Relaxed structures from a DFT study of Ru on W's site at the coherent twin boundary on (112) in W (Im-3m)

They can include metastable forms and reference structures, such as a clean host or a free molecule. Learned potentials proposed many of the starting structures, and made any amorphous part.

A guest at one site (RuW167), relaxed in r2SCAN with the slip held:
168
Lattice="0 -8.9631 0 8.2331 4.4815 0 0 0 36.4246" pbc="T T T"
W 0.915 -6.722 1.216
W 3.658 -6.722 1.218
W 0.915 -2.241 1.216
W 3.658 -2.241 1.216
W 6.405 -2.241 1.218
W 6.405 2.241 1.217
W 0.004 -4.481 2.513
W 2.748 -4.482 2.512
W 5.49 -4.482 2.512
W 0.004 0 2.513
W 2.748 0 2.512
W 5.49 0.001 2.512
W 1.835 -6.722 3.815
W 1.837 -2.241 3.809
W 4.582 -2.241 3.807
W 7.322 -2.241 3.804
W 4.58 2.241 3.812
W 7.325 2.241 3.809
W 0.925 -4.485 5.1
W 3.668 -4.482 5.098
W 6.418 -4.479 5.096
W 0.925 0.004 5.1
W 3.668 0.001 5.098
W 6.418 -0.003 5.096
W 0.011 -6.722 6.408
W 2.743 -6.722 6.4
W 0.005 -2.241 6.396
W 2.746 -2.241 6.388
W 5.495 -2.241 6.4
W 5.495 2.241 6.398
W 1.834 -4.492 7.666
W 4.578 -4.484 7.653
W 7.33 -4.479 7.665
W 1.834 0.011 7.666
W 4.578 0.003 7.653
W 7.33 -0.003 7.665
Ru 0.869 -6.722 9.022
W 3.661 -6.722 9.022
W 0.915 -2.241 9.022
W 3.655 -2.241 9.022
W 6.369 -2.241 9.022
W 6.391 2.241 9.022
W 1.834 -4.492 10.379
W 4.578 -4.484 10.392
W 7.33 -4.479 10.38
W 1.834 0.011 10.379
W 4.578 0.003 10.392
W 7.33 -0.003 10.38
W 0.011 -6.722 11.637
W 2.743 -6.722 11.645
W 0.005 -2.241 11.649
W 5.495 -2.241 11.645
W 5.495 2.241 11.647
W 2.746 -2.241 11.657
W 0.925 -4.485 12.945
W 3.668 -4.482 12.947
W 6.418 -4.479 12.949
W 0.925 0.004 12.945
W 3.668 0.001 12.947
W 6.418 -0.003 12.949
W 1.835 -6.722 14.23
W 1.837 -2.241 14.236
W 4.582 -2.241 14.238
W 7.322 -2.241 14.241
W 4.58 2.241 14.232
W 7.325 2.241 14.236
W 0.004 -4.481 15.532
W 2.748 -4.482 15.533
W 5.49 -4.482 15.532
W 0.004 0 15.532
W 2.748 0 15.533
W 5.49 0.001 15.532
W 0.915 -6.722 16.829
W 3.658 -6.722 16.827
W 0.915 -2.241 16.828
W 3.658 -2.241 16.829
W 6.405 -2.241 16.826
W 6.405 2.241 16.828
W 1.828 -4.482 18.123
W 4.574 -4.481 18.122
W 7.317 -4.482 18.123
W 1.828 0 18.123
W 4.574 -0.001 18.122
W 7.317 0.001 18.123
W 2.742 -6.722 19.418
W 2.742 -2.241 19.418
W 5.486 -2.241 19.418
W 8.23 -2.241 19.418
W 5.486 2.241 19.418
W 8.231 2.241 19.418
W 0.91 -4.482 20.714
W 3.654 -4.482 20.714
W 6.399 -4.482 20.714
W 0.91 0 20.714
W 3.654 0 20.714
W 6.399 0 20.714
W 1.821 -6.722 22.011
W 1.822 -2.241 22.011
W 4.567 -2.241 22.011
W 7.311 -2.241 22.011
W 4.566 2.241 22.011
W 7.31 2.241 22.011
W 2.733 -4.481 23.299
W 5.477 -4.481 23.299
W 8.222 -4.482 23.299
W 2.733 0 23.299
W 5.477 0 23.299
W 8.222 0 23.299
W 0.916 -6.722 24.599
W 3.66 -6.722 24.599
W 0.916 -2.241 24.599
W 3.66 -2.241 24.599
W 6.404 -2.241 24.599
W 6.405 2.241 24.599
W 1.825 -4.481 25.863
W 4.569 -4.482 25.863
W 7.314 -4.481 25.864
W 1.825 0 25.863
W 4.569 0 25.863
W 7.314 0 25.864
W 0.016 -6.722 27.235
W 2.76 -6.722 27.235
W 0.016 -2.241 27.235
W 2.76 -2.241 27.235
W 5.505 -2.241 27.235
W 5.504 2.241 27.235
W 1.825 -4.481 28.606
W 4.569 -4.482 28.606
W 7.314 -4.481 28.606
W 1.825 0 28.606
W 4.569 0 28.606
W 7.314 0 28.606
W 0.916 -6.722 29.87
W 3.66 -6.722 29.87
W 0.916 -2.241 29.87
W 3.66 -2.241 29.87
W 6.404 -2.241 29.87
W 6.405 2.241 29.87
W 2.733 -4.481 31.171
W 5.477 -4.481 31.171
W 8.222 -4.482 31.171
W 2.733 0 31.171
W 5.477 0 31.171
W 8.222 0 31.171
W 1.821 -6.722 32.458
W 1.822 -2.241 32.458
W 4.567 -2.241 32.459
W 7.311 -2.241 32.458
W 4.566 2.241 32.458
W 7.31 2.241 32.459
W 0.91 -4.482 33.755
W 3.654 -4.482 33.755
W 6.399 -4.482 33.756
W 0.91 0 33.755
W 3.654 0 33.755
W 6.399 0 33.756
W 2.742 -6.722 35.051
W 2.742 -2.241 35.051
W 5.486 -2.241 35.051
W 8.23 -2.241 35.052
W 5.486 2.241 35.051
W 8.231 2.241 35.051
W 1.828 -4.482 36.347
W 4.574 -4.481 36.347
W 7.317 -4.482 36.346
W 1.828 0 36.347
W 4.574 -0.001 36.347
W 7.317 0.001 36.346

A guest at one site (RuW167), relaxed in r2SCAN with the slip held:
168
Lattice="0 -8.9631 0 8.2331 4.4815 0 0 0 36.4246" pbc="T T T"
W 0.914 -6.722 1.218
W 3.658 -6.722 1.219
W 0.914 -2.241 1.218
W 3.658 -2.241 1.219
W 6.401 -2.242 1.218
W 6.401 2.242 1.218
W 0.003 -4.482 2.513
W 2.748 -4.482 2.513
W 5.493 -4.482 2.512
W 0.002 0 2.511
W 2.748 0 2.515
W 5.49 0 2.518
W 1.838 -6.726 3.814
W 1.838 -2.237 3.814
W 4.585 -2.24 3.813
W 7.328 -2.24 3.81
W 4.585 2.24 3.813
W 7.328 2.24 3.81
W 0.932 -4.482 5.098
W 3.679 -4.482 5.087
W 6.424 -4.482 5.104
W 0.928 0 5.086
W 3.666 0 5.102
W 6.426 0 5.103
W 0.02 -6.743 6.403
W 2.757 -6.715 6.396
W 0.02 -2.22 6.403
W 2.757 -2.248 6.396
W 5.497 -2.238 6.395
W 5.497 2.238 6.395
W 1.842 -4.482 7.643
Ru 1.891 0 7.597
W 4.588 -4.482 7.666
W 7.332 -4.482 7.671
W 4.601 0 7.659
W 7.342 0 7.666
W 0.887 -6.723 9.032
W 3.641 -6.747 9.003
W 0.887 -2.24 9.032
W 3.641 -2.216 9.003
W 6.393 -2.244 9.026
W 6.393 2.244 9.026
W 1.818 0 10.315
W 1.836 -4.482 10.376
W 4.563 -4.482 10.387
W 7.316 -4.482 10.402
W 4.587 0 10.391
W 7.315 0 10.394
W 0.001 -6.723 11.643
W 2.739 -6.733 11.644
W 0.001 -2.24 11.643
W 2.739 -2.23 11.644
W 5.48 -2.241 11.654
W 5.48 2.241 11.654
W 0.924 -4.482 12.947
W 3.662 -4.482 12.949
W 0.92 0 12.946
W 3.656 0 12.939
W 6.408 -4.482 12.953
W 6.411 0 12.953
W 1.832 -6.723 14.234
W 1.832 -2.24 14.234
W 4.577 -2.241 14.237
W 7.321 -2.239 14.238
W 4.577 2.241 14.237
W 7.321 2.239 14.238
W 0.002 -4.482 15.533
W 2.745 -4.482 15.531
W 5.49 -4.482 15.533
W 0.002 0 15.53
W 2.746 0 15.532
W 5.487 0 15.532
W 0.916 -6.722 16.828
W 3.659 -6.722 16.828
W 0.916 -2.241 16.828
W 3.659 -2.241 16.828
W 6.404 -2.241 16.828
W 6.404 2.241 16.828
W 1.83 -4.482 18.124
W 4.574 -4.482 18.123
W 7.319 -4.482 18.123
W 1.829 0 18.122
W 4.575 0 18.123
W 7.319 0 18.123
W 0 -6.723 19.419
W 2.745 -6.723 19.418
W 0 -2.24 19.419
W 2.745 -2.241 19.418
W 5.489 -2.24 19.42
W 5.489 2.24 19.42
W 0.914 -4.482 20.714
W 3.658 -4.482 20.715
W 6.402 -4.482 20.715
W 0.914 0 20.715
W 3.658 0 20.714
W 6.402 0 20.715
W 1.826 -6.722 22.012
W 1.826 -2.241 22.012
W 4.571 -2.241 22.011
W 7.315 -2.241 22.012
W 4.571 2.241 22.011
W 7.315 2.241 22.012
W 2.738 -4.482 23.299
W 5.483 -4.482 23.299
W 8.227 -4.482 23.299
W 2.739 0 23.299
W 5.482 0 23.299
W 8.227 0 23.299
W 0.921 -6.722 24.6
W 3.665 -6.722 24.6
W 0.921 -2.241 24.6
W 3.665 -2.241 24.6
W 6.41 -2.241 24.6
W 6.41 2.241 24.6
W 1.831 -4.482 25.865
W 4.576 -4.482 25.865
W 7.32 -4.482 25.864
W 1.83 0 25.865
W 4.576 0 25.865
W 7.32 0 25.864
W 0.019 -6.723 27.236
W 2.763 -6.722 27.236
W 0.019 -2.241 27.236
W 2.763 -2.241 27.236
W 5.507 -2.241 27.235
W 5.507 2.241 27.235
W 1.82 -4.482 28.607
W 4.564 -4.482 28.607
W 7.309 -4.482 28.606
W 1.821 0 28.607
W 4.563 0 28.607
W 7.308 0 28.606
W 0.911 -6.722 29.871
W 3.655 -6.722 29.871
W 0.911 -2.241 29.871
W 3.655 -2.241 29.871
W 6.399 -2.24 29.871
W 6.399 2.24 29.871
W 2.727 -4.482 31.171
W 5.472 -4.482 31.171
W 8.216 -4.482 31.171
W 2.727 0 31.172
W 5.472 0 31.171
W 8.216 0 31.172
W 1.816 -6.722 32.459
W 1.816 -2.241 32.459
W 4.56 -2.241 32.459
W 7.305 -2.241 32.46
W 4.56 2.241 32.459
W 7.305 2.241 32.46
W 0.905 -4.482 33.757
W 3.649 -4.482 33.756
W 6.393 -4.482 33.757
W 0.905 0 33.758
W 3.649 0 33.756
W 6.393 0 33.756
W 2.737 -6.722 35.052
W 2.737 -2.241 35.052
W 5.482 -2.241 35.053
W 8.225 -2.241 35.051
W 5.482 2.241 35.053
W 8.225 2.241 35.051
W 1.825 -4.482 36.346
W 4.568 -4.482 36.347
W 7.314 -4.482 36.348
W 1.825 0 36.346
W 4.57 0 36.348
W 7.313 0 36.348

A guest at one site (RuW167), relaxed in r2SCAN with the slip held:
168
Lattice="0 -8.9631 0 8.2331 4.4815 0 0 0 36.4246" pbc="T T T"
W 0.916 -6.722 1.218
W 3.656 -6.722 1.222
W 0.915 -2.241 1.216
W 3.661 -2.241 1.214
W 6.403 -2.241 1.217
W 6.404 2.241 1.216
W 0.005 -8.96 2.515
W 0.005 -4.485 2.515
W 2.749 -4.483 2.513
W 5.493 -4.482 2.51
W 2.749 0.002 2.513
W 5.493 0 2.51
W 1.823 -6.722 3.824
W 1.842 -2.241 3.803
W 4.588 -2.241 3.81
W 7.324 -2.241 3.799
W 4.591 2.241 3.813
W 7.327 2.241 3.807
W 0.933 -4.469 5.09
W 3.673 -4.488 5.092
W 6.433 -4.464 5.099
W 0.933 -0.012 5.09
W 3.673 0.006 5.092
W 6.433 -0.018 5.099
Ru 0.023 -6.722 6.402
W 2.756 -6.722 6.387
W 0 -2.241 6.389
W 2.743 -2.241 6.394
W 5.483 -2.241 6.387
W 5.501 2.241 6.395
W 1.822 -4.496 7.638
W 4.587 -4.479 7.649
W 1.822 0.014 7.638
W 4.587 -0.003 7.649
W 7.326 -4.48 7.659
W 7.326 -0.002 7.659
W 0.909 -6.722 9.035
W 3.644 -6.722 9.013
W 0.896 -2.241 9.012
W 3.639 -2.241 9.014
W 6.399 -2.241 9.005
W 6.385 2.241 9.025
W 1.832 -4.489 10.377
W 4.576 -4.48 10.385
W 7.315 -4.485 10.381
W 1.832 0.008 10.377
W 4.576 -0.002 10.385
W 7.315 0.003 10.381
W 0.001 -2.241 11.649
W 2.741 -2.241 11.65
W 8.231 -2.241 11.641
W 2.745 -6.722 11.656
W 5.488 -2.241 11.651
W 5.485 2.241 11.655
W 0.922 -4.481 12.949
W 3.667 -4.48 12.948
W 6.413 -4.481 12.95
W 0.922 0 12.949
W 3.667 -0.001 12.948
W 6.413 -0.001 12.95
W 1.835 -6.722 14.236
W 1.836 -2.241 14.237
W 4.58 -2.241 14.237
W 7.324 -2.241 14.238
W 4.581 2.241 14.24
W 7.325 2.241 14.238
W 0.004 -4.482 15.533
W 2.747 -4.481 15.533
W 5.491 -4.482 15.533
W 0.004 0 15.533
W 2.747 -0.001 15.533
W 5.491 0 15.533
W 0.917 -6.722 16.829
W 3.66 -6.722 16.829
W 0.916 -2.241 16.829
W 3.661 -2.241 16.829
W 6.405 -2.241 16.829
W 6.406 2.241 16.83
W 1.83 -4.482 18.124
W 4.574 -4.482 18.125
W 7.318 -4.481 18.124
W 1.83 0 18.124
W 4.574 0 18.125
W 7.318 0 18.124
W -0.001 -6.722 19.42
W 2.744 -6.722 19.42
W -0.001 -2.241 19.421
W 2.744 -2.241 19.42
W 5.488 -2.241 19.42
W 5.488 2.241 19.42
W 0.912 -4.481 20.716
W 3.656 -4.482 20.716
W 6.401 -4.481 20.716
W 0.912 0 20.716
W 3.656 0 20.716
W 6.401 0 20.716
W 1.824 -6.722 22.013
W 1.824 -2.241 22.013
W 4.569 -2.241 22.012
W 7.313 -2.241 22.013
W 4.569 2.241 22.012
W 7.313 2.241 22.013
W 2.736 -4.481 23.3
W 5.48 -4.481 23.3
W 8.224 -4.482 23.3
W 2.736 0 23.3
W 5.48 0 23.3
W 8.224 0 23.3
W 0.918 -6.722 24.601
W 3.662 -6.722 24.601
W 0.917 -2.241 24.601
W 3.662 -2.241 24.601
W 6.406 -2.241 24.601
W 6.406 2.241 24.601
W 1.826 -4.481 25.865
W 4.571 -4.482 25.866
W 7.315 -4.481 25.865
W 1.826 0 25.865
W 4.571 0 25.866
W 7.315 0 25.865
W 0.014 -6.722 27.236
W 2.758 -6.722 27.236
W 0.014 -2.241 27.236
W 2.758 -2.241 27.236
W 5.503 -2.241 27.237
W 5.502 2.241 27.236
W 1.821 -4.481 28.607
W 4.565 -4.482 28.606
W 7.31 -4.482 28.607
W 1.821 0 28.607
W 4.565 0 28.606
W 7.31 0 28.607
W 0.913 -6.722 29.871
W 3.657 -6.722 29.871
W 0.913 -2.241 29.871
W 3.657 -2.241 29.872
W 6.401 -2.241 29.871
W 6.401 2.241 29.872
W 2.73 -4.482 31.171
W 5.475 -4.482 31.172
W 8.219 -4.481 31.172
W 2.73 0 31.171
W 5.475 0 31.172
W 8.219 0 31.172
W 1.82 -6.722 32.459
W 1.82 -2.241 32.459
W 4.564 -2.241 32.46
W 7.309 -2.241 32.46
W 4.564 2.241 32.46
W 7.309 2.241 32.46
W 0.909 -4.481 33.756
W 3.653 -4.481 33.757
W 6.397 -4.482 33.755
W 0.909 0 33.756
W 3.653 0 33.757
W 6.397 0.001 33.755
W 2.741 -6.722 35.053
W 2.74 -2.241 35.052
W 5.486 -2.241 35.052
W 8.229 -2.241 35.051
W 5.485 2.241 35.053
W 8.23 2.241 35.05
W 1.829 -4.482 36.347
W 4.573 -4.48 36.346
W 7.318 -4.483 36.346
W 1.829 0 36.347
W 4.573 -0.001 36.346
W 7.318 0.001 36.346

A guest at one site (RuW167), relaxed in r2SCAN with the slip held:
168
Lattice="0 -8.9631 0 8.2331 4.4815 0 0 0 36.4246" pbc="T T T"
Ru 0.916 -6.722 1.211
W 3.671 -6.722 1.211
W 0.916 -2.241 1.211
W 3.659 -2.241 1.211
W 6.395 -2.241 1.211
W 6.407 2.241 1.211
W 0.001 -4.473 2.509
W 2.734 -4.499 2.494
W 5.497 -4.479 2.502
W 0.001 -0.008 2.509
W 2.734 0.017 2.494
W 5.497 -0.002 2.502
W 1.839 -6.722 3.809
W 1.836 -2.241 3.798
W 4.573 -2.241 3.79
W 7.339 -2.241 3.779
W 4.575 2.241 3.796
W 7.323 2.241 3.802
W 0.925 -4.484 5.08
W 3.67 -4.481 5.083
W 6.413 -4.48 5.082
W 0.925 0.003 5.08
W 3.67 -0.001 5.083
W 6.413 -0.001 5.082
W 2.743 -6.722 6.386
W 0 -2.241 6.384
W 2.743 -2.241 6.382
W 5.493 -2.241 6.376
W 8.23 -2.241 6.381
W 5.487 2.241 6.384
W 1.834 -4.481 7.647
W 4.578 -4.482 7.647
W 7.324 -4.482 7.647
W 1.834 0 7.647
W 4.578 0 7.647
W 7.324 0 7.647
W 0.901 -6.722 9.018
W 3.644 -6.722 9.014
W 0.903 -2.241 9.02
W 3.647 -2.241 9.015
W 6.391 -2.241 9.016
W 6.393 2.241 9.016
W 1.836 -4.481 10.387
W 4.581 -4.481 10.386
W 7.324 -4.481 10.388
W 1.836 0 10.387
W 4.581 0 10.386
W 7.324 -0.001 10.388
W 0 -6.722 11.653
W 2.744 -6.722 11.652
W -0.001 -2.241 11.652
W 2.744 -2.241 11.653
W 5.488 -2.241 11.652
W 5.488 2.241 11.651
W 0.925 -4.482 12.952
W 3.67 -4.482 12.952
W 6.414 -4.482 12.952
W 0.925 0 12.952
W 3.67 0 12.952
W 6.414 0 12.952
W 1.836 -6.722 14.24
W 1.836 -2.241 14.24
W 4.581 -2.241 14.24
W 7.325 -2.241 14.24
W 4.581 2.241 14.24
W 7.325 2.241 14.24
W 0.003 -4.482 15.537
W 2.748 -4.482 15.536
W 5.492 -4.481 15.537
W 0.003 0 15.537
W 2.748 0 15.536
W 5.492 0 15.537
W 0.916 -6.722 16.832
W 3.66 -6.722 16.832
W 0.916 -2.241 16.832
W 3.66 -2.241 16.832
W 6.405 -2.241 16.832
W 6.405 2.241 16.832
W 1.829 -4.482 18.128
W 4.574 -4.482 18.128
W 7.318 -4.482 18.127
W 1.829 0 18.128
W 4.574 0 18.128
W 7.318 0 18.127
W 2.743 -6.722 19.423
W 2.743 -2.241 19.423
W 5.487 -2.241 19.423
W 8.231 -2.241 19.423
W 5.487 2.241 19.423
W 8.231 2.241 19.423
W 0.911 -4.482 20.719
W 3.655 -4.481 20.719
W 6.399 -4.482 20.719
W 0.911 0 20.719
W 3.655 0 20.719
W 6.399 0 20.719
W 1.823 -6.722 22.015
W 1.823 -2.241 22.015
W 4.567 -2.241 22.015
W 7.311 -2.241 22.015
W 4.567 2.241 22.015
W 7.311 2.241 22.015
W 2.734 -4.482 23.303
W 5.478 -4.482 23.303
W 8.223 -4.482 23.303
W 2.734 0 23.303
W 5.478 0 23.303
W 8.223 0 23.303
W 0.915 -6.722 24.603
W 3.66 -6.722 24.603
W 0.915 -2.241 24.603
W 3.66 -2.241 24.603
W 6.405 -2.241 24.603
W 6.405 2.241 24.603
W 1.824 -4.482 25.868
W 4.569 -4.482 25.868
W 7.313 -4.481 25.868
W 1.824 0 25.868
W 4.569 0 25.868
W 7.313 0 25.868
W 0.013 -6.722 27.24
W 2.758 -6.722 27.239
W 0.013 -2.241 27.239
W 2.757 -2.241 27.239
W 5.501 -2.241 27.239
W 5.501 2.241 27.238
W 1.823 -4.481 28.61
W 4.567 -4.481 28.61
W 7.311 -4.482 28.608
W 1.823 -0.001 28.61
W 4.567 -0.001 28.61
W 7.311 0.001 28.608
W 0.915 -6.722 29.874
W 3.66 -6.722 29.874
W 0.915 -2.241 29.873
W 3.658 -2.241 29.873
W 6.405 -2.241 29.875
W 6.403 2.241 29.876
W 2.734 -4.482 31.174
W 5.478 -4.48 31.173
W 8.223 -4.482 31.174
W 2.734 0 31.174
W 5.478 -0.001 31.173
W 8.223 0.001 31.174
W 1.823 -6.722 32.463
W 1.823 -2.241 32.46
W 4.568 -2.241 32.46
W 7.311 -2.241 32.459
W 4.562 2.241 32.467
W 7.312 2.241 32.461
W 0.912 -4.484 33.761
W 3.657 -4.483 33.759
W 6.401 -4.482 33.757
W 0.912 0.003 33.761
W 3.657 0.002 33.759
W 6.401 0.001 33.757
W 2.745 -2.241 35.046
W 8.231 -2.241 35.042
W 2.73 -6.722 35.069
W 0 -2.241 35.052
W 5.493 -2.241 35.053
W 5.496 2.241 35.058
W 1.835 -4.472 36.339
W 4.57 -4.484 36.344
W 1.835 -0.009 36.339
W 4.57 0.003 36.344
W 7.334 -4.464 36.353
W 7.334 -0.017 36.353

A guest at one site (RuW167), relaxed in r2SCAN with the slip held:
168
Lattice="0 -8.9631 0 8.2331 4.4815 0 0 0 36.4246" pbc="T T T"
W 0.912 -6.713 1.212
W 3.645 -6.739 1.199
W 0.912 -2.25 1.212
W 3.645 -2.224 1.199
W 6.409 -2.243 1.207
W 6.409 2.243 1.207
W 0.002 -4.482 2.506
W 2.747 -4.482 2.501
W 5.485 -4.482 2.495
W 0.017 0 2.482
W 2.749 0 2.512
W 5.486 0 2.499
W 1.836 -6.725 3.793
W 1.836 -2.238 3.793
W 4.58 -2.241 3.796
W 7.324 -2.242 3.795
W 4.58 2.241 3.796
W 7.324 2.242 3.795
W 0.926 -4.482 5.084
W 3.67 -4.482 5.083
W 6.418 -4.482 5.077
W 0.924 0 5.082
W 3.67 0 5.085
W 6.413 0 5.084
W 2.743 -6.722 6.383
W 2.743 -2.241 6.383
W 5.489 -2.24 6.384
W 8.232 -2.241 6.382
W 5.489 2.24 6.384
W 8.232 2.241 6.382
W 1.837 -4.482 7.649
W 4.579 -4.482 7.645
W 7.324 -4.482 7.646
W 1.834 0 7.647
W 4.58 0 7.647
W 7.327 0 7.647
W 0.902 -6.722 9.017
W 3.647 -6.722 9.018
W 0.902 -2.241 9.017
W 3.647 -2.241 9.018
W 6.39 -2.24 9.016
W 6.39 2.24 9.016
W 1.835 -4.482 10.389
W 4.581 -4.482 10.388
W 7.325 -4.482 10.387
W 1.837 0 10.387
W 4.58 0 10.388
W 7.324 0 10.387
W 0 -6.722 11.653
W 2.744 -6.722 11.653
W 0 -2.241 11.653
W 2.744 -2.241 11.653
W 5.489 -2.241 11.653
W 5.489 2.241 11.653
W 0.926 -4.482 12.953
W 3.67 -4.482 12.953
W 6.415 -4.482 12.953
W 0.926 0 12.953
W 3.67 0 12.953
W 6.415 0 12.954
W 1.837 -6.722 14.241
W 1.837 -2.241 14.241
W 4.581 -2.241 14.241
W 7.325 -2.241 14.241
W 4.581 2.241 14.241
W 7.325 2.241 14.241
W 0.004 -4.482 15.537
W 2.748 -4.482 15.537
W 5.493 -4.482 15.537
W 0.004 0 15.537
W 2.748 0 15.537
W 5.493 0 15.537
W 0.916 -6.722 16.833
W 3.661 -6.722 16.833
W 0.916 -2.241 16.833
W 3.661 -2.241 16.833
W 6.405 -2.241 16.833
W 6.405 2.241 16.833
W 1.83 -4.482 18.128
W 4.574 -4.482 18.128
W 7.318 -4.482 18.129
W 1.83 0 18.128
W 4.574 0 18.128
W 7.318 0 18.129
W 2.743 -6.722 19.424
W 2.743 -2.241 19.424
W 5.487 -2.241 19.424
W 8.231 -2.241 19.424
W 5.487 2.241 19.424
W 8.231 2.241 19.424
W 0.911 -4.482 20.72
W 3.655 -4.482 20.72
W 6.4 -4.482 20.72
W 0.911 0 20.72
W 3.655 0 20.72
W 6.399 0 20.72
W 1.822 -6.722 22.016
W 1.822 -2.241 22.016
W 4.567 -2.241 22.016
W 7.311 -2.241 22.016
W 4.567 2.241 22.016
W 7.311 2.241 22.016
W 2.733 -4.482 23.304
W 5.478 -4.482 23.303
W 8.222 -4.482 23.304
W 2.733 0 23.304
W 5.478 0 23.304
W 8.222 0 23.304
W 0.915 -6.722 24.604
W 3.659 -6.722 24.604
W 0.915 -2.241 24.604
W 3.659 -2.241 24.604
W 6.404 -2.24 24.604
W 6.404 2.24 24.604
W 1.824 -4.482 25.868
W 4.568 -4.482 25.87
W 7.312 -4.482 25.869
W 1.823 0 25.87
W 4.567 0 25.87
W 7.311 0 25.869
W 0.012 -6.722 27.239
W 2.757 -6.722 27.24
W 0.012 -2.241 27.239
W 2.757 -2.241 27.24
W 5.502 -2.241 27.241
W 5.502 2.241 27.241
W 1.822 -4.482 28.608
W 4.565 -4.482 28.61
W 7.313 -4.482 28.61
W 1.825 0 28.61
W 4.568 0 28.611
W 7.313 0 28.612
W 0.916 -6.722 29.874
W 3.66 -6.722 29.875
W 0.916 -2.241 29.874
W 3.66 -2.241 29.875
W 6.404 -2.242 29.873
W 6.404 2.242 29.873
W 2.733 -4.482 31.173
W 5.48 -4.482 31.173
W 8.222 -4.482 31.172
W 2.735 0 31.175
W 5.474 0 31.18
W 8.222 0 31.174
W 1.823 -6.725 32.464
W 1.823 -2.238 32.464
W 4.568 -2.239 32.462
W 7.313 -2.241 32.461
W 4.568 2.239 32.462
W 7.313 2.241 32.461
W 0.91 0 33.745
W 0.912 -4.482 33.756
W 3.657 -4.482 33.751
W 6.406 -4.482 33.758
W 3.642 0 33.775
W 6.407 0 33.762
W 2.748 -6.713 35.044
W 2.748 -2.25 35.044
W 5.484 -2.238 35.05
W 5.484 2.238 35.05
W 0.014 -6.739 35.058
W 0.014 -2.224 35.058
W 1.83 -4.482 36.341
W 4.572 -4.482 36.341
W 7.308 -4.482 36.341
Ru 1.83 0 36.341
W 4.585 0 36.34
W 7.32 0 36.341
